Relaxed crystal structures

Ca3PCl3 (Pm-3m), relaxed in PBE:
{"group": "Pm-3m", "cell": {"a": 5.709}, "sites": [["Ca", "3c", 0, 0.5, 0.5], ["P", "1b", 0.5, 0.5, 0.5], ["Cl", "3d", 0.5, 0, 0]]}

AlPCl8 (P-4), relaxed in PBE:
{"group": "P-4", "cell": {"a": 7.475, "c": 7.168}, "sites": [["P", "1a", 0, 0, 0], ["Al", "1d", 0.5, 0.5, 0.5], ["Cl", "4h", 0.1191, 0.1819, 0.1564], ["Cl", "4h", 0.2678, 0.5489, 0.3276]]}

Zn3PI3 (C2221), relaxed in PBE:
{"group": "C222_1", "cell": {"a": 12.26, "b": 11.878, "c": 6.002}, "sites": [["P", "4a", 0.8847, 0, 0], ["Zn", "4b", 0, 0.0915, 0.25], ["Zn", "8c", 0.7724, 0.1083, 0.7759], ["I", "4a", 0.3639, 0, 0], ["I", "8c", 0.1224, 0.2557, 1.0035]]}

K3P2Cl9 (P321), relaxed in PBE:
{"group": "P321", "cell": {"a": 7.616, "c": 9.345}, "sites": [["K", "1a", 0, 0, 0], ["K", "2d", "1/3", "2/3", 0.7827], ["P", "2d", "1/3", "2/3", 0.1973], ["Cl", "3e", 0.3993, 0, 0], ["Cl", "6g", 0.1255, 0.7262, 0.3173]]}

NaAlPCl7 (R3), relaxed in PBE:
{"group": "R3", "cell": {"a": 7.848, "c": 19.642}, "sites": [["Al", "3a", 0, 0, 0], ["Cl", "3a", 0, 0, 0.1098], ["Na", "3a", 0, 0, 0.2572], ["P", "3a", 0, 0, 0.5087], ["Cl", "9b", 0.2304, 0.282, 0.9624], ["Cl", "9b", 0.108, 0.2691, 0.4603]]}

KAlPCl7 (R3), relaxed in PBE:
{"group": "R3", "cell": {"a": 8.359, "c": 19.076}, "sites": [["Al", "3a", 0, 0, 0], ["Cl", "3a", 0, 0, 0.1132], ["K", "3a", 0, 0, 0.2839], ["P", "3a", 0, 0, 0.4997], ["Cl", "9b", 0.2412, 0.2461, 0.9612], ["Cl", "9b", 0.0808, 0.2488, 0.4491]]}

RbAlPCl7 (R3), relaxed in PBE:
{"group": "R3", "cell": {"a": 8.268, "c": 19.899}, "sites": [["Al", "3a", 0, 0, 0], ["Cl", "3a", 0, 0, 0.1086], ["Rb", "3a", 0, 0, 0.2789], ["P", "3a", 0, 0, 0.4945], ["Cl", "9b", 0.2613, 0.2285, 0.963], ["Cl", "9b", 0.0913, 0.2535, 0.4461]]}
